Relaxed surfaces of Te8Si4Al7Ge13 (P3m1)

Miller indices refer to the conventional cell with roughly a = 8.1 Å, c = 15.1 Å. A slab's termination, or an adsorbate's site, needn't be the most stable one. Unless it was free, the lattice is the bulk crystal's, which may come from another functional.

A (0001) slab (7 Al, 13 Ge, 4 Si and 8 Te atoms), relaxed in RPBE with the first 16 atoms held:
32
Lattice="8.0931 0 0 -4.0465 7.0088 0 0 0 25.8481" pbc="T T F"
Si 0 0 10.836
Ge -1.976 3.532 10.888
Ge 1.976 3.532 10.888
Ge 0 6.954 10.888
Ge 1.996 1.152 11.649
Ge 6.097 1.152 11.649
Ge 4.047 4.704 11.649
Si 0 4.673 11.737
Ge 2.007 1.159 14.13
Ge 6.086 1.159 14.13
Si 0 4.673 14.096
Ge 4.047 4.692 14.13
Ge 4.047 2.336 14.923
Ge 0 2.387 14.941
Ge -1.979 5.815 14.941
Ge 1.979 5.815 14.941
Te 4.047 2.336 7.124
Te 0 2.356 7.058
Te -2.006 5.831 7.058
Te 2.006 5.831 7.058
Si 0 0 8.378
Al -2.003 3.516 8.396
Al 2.003 3.516 8.396
Al 0 6.986 8.396
Al 4.047 2.336 17.435
Al 0 2.364 17.444
Al -1.999 5.827 17.444
Al 1.999 5.827 17.444
Te 0 0 18.706
Te 4.047 0.006 18.777
Te 2.029 3.501 18.777
Te 6.064 3.501 18.777

A (0001) slab with H added as an adsorbate (7 Al, 13 Ge, 1 H, 4 Si and 8 Te atoms), relaxed in RPBE with the first 24 atoms held:
33
Lattice="8.0931 0 0 -4.0465 7.0088 0 0 0 25.8481" pbc="T T F"
Te 4.047 0.006 5.821
Te 2.029 3.501 5.821
Te 6.064 3.501 5.821
Te 0 0 5.892
Al 4.047 2.336 7.163
Al 0 2.364 7.154
Al -1.999 5.827 7.154
Al 1.999 5.827 7.154
Ge 4.047 2.336 9.675
Ge 0 2.387 9.657
Ge -1.979 5.815 9.657
Ge 1.979 5.815 9.657
Ge 2.007 1.159 10.468
Ge 6.086 1.159 10.468
Si 0 4.673 10.502
Ge 4.047 4.692 10.468
Ge 1.996 1.152 12.95
Ge 6.097 1.152 12.95
Si 0 4.673 12.861
Ge 4.047 4.704 12.95
Ge -1.976 3.532 13.711
Ge 1.976 3.532 13.711
Ge 0 6.954 13.711
Si 0 0 13.762
H 6.208 1.089 15.648
Si 7.501 0.342 16.059
Al 2.048 3.49 16.212
Al -2.029 3.593 16.234
Al -0.08 6.969 16.234
Te -2.205 5.945 17.417
Te 4.059 2.329 17.51
Te 0.007 2.374 17.572
Te 1.994 5.816 17.572

A (0001) slab with H added as an adsorbate (7 Al, 13 Ge, 1 H, 4 Si and 8 Te atoms), relaxed in RPBE with the first 24 atoms held:
33
Lattice="8.0931 0 0 -4.0465 7.0088 0 0 0 25.8481" pbc="T T F"
Te 4.047 0.006 5.821
Te 2.029 3.501 5.821
Te 6.064 3.501 5.821
Te 0 0 5.892
Al 4.047 2.336 7.163
Al 0 2.364 7.154
Al -1.999 5.827 7.154
Al 1.999 5.827 7.154
Ge 4.047 2.336 9.675
Ge 0 2.387 9.657
Ge -1.979 5.815 9.657
Ge 1.979 5.815 9.657
Ge 2.007 1.159 10.468
Ge 6.086 1.159 10.468
Si 0 4.673 10.502
Ge 4.047 4.692 10.468
Ge 1.996 1.152 12.95
Ge 6.097 1.152 12.95
Si 0 4.673 12.861
Ge 4.047 4.704 12.95
Ge -1.976 3.532 13.711
Ge 1.976 3.532 13.711
Ge 0 6.954 13.711
Si 0 0 13.762
H 2.275 1.314 15.685
Al 3.695 0.303 16.155
Al 2.109 3.048 16.155
Al 6.023 3.479 16.221
Si 3.888 6.921 16.198
Te 1.872 5.755 17.247
Te -0.068 2.189 17.504
Te -2.188 5.859 17.503
Te 4.153 2.399 17.783

A (0001) slab (7 Al, 13 Ge, 4 Si and 8 Te atoms), relaxed in RPBE with the first 24 atoms held:
32
Lattice="8.0931 0 0 -4.0465 7.0088 0 0 0 25.8481" pbc="T T F"
Te 4.047 0.006 5.821
Te 2.029 3.501 5.821
Te 6.064 3.501 5.821
Te 0 0 5.892
Al 4.047 2.336 7.163
Al 0 2.364 7.154
Al -1.999 5.827 7.154
Al 1.999 5.827 7.154
Ge 4.047 2.336 9.675
Ge 0 2.387 9.657
Ge -1.979 5.815 9.657
Ge 1.979 5.815 9.657
Ge 2.007 1.159 10.468
Ge 6.086 1.159 10.468
Si 0 4.673 10.502
Ge 4.047 4.692 10.468
Ge 1.996 1.152 12.95
Ge 6.097 1.152 12.95
Si 0 4.673 12.861
Ge 4.047 4.704 12.95
Ge -1.976 3.532 13.711
Ge 1.976 3.532 13.711
Ge 0 6.954 13.711
Si 0 0 13.762
Si 8.071 0.013 16.221
Al -2.011 3.522 16.199
Al 1.999 3.518 16.199
Al -0.009 6.99 16.199
Te 4.042 2.339 17.472
Te -0.005 2.371 17.541
Te -2.033 5.846 17.524
Te 1.991 5.827 17.541
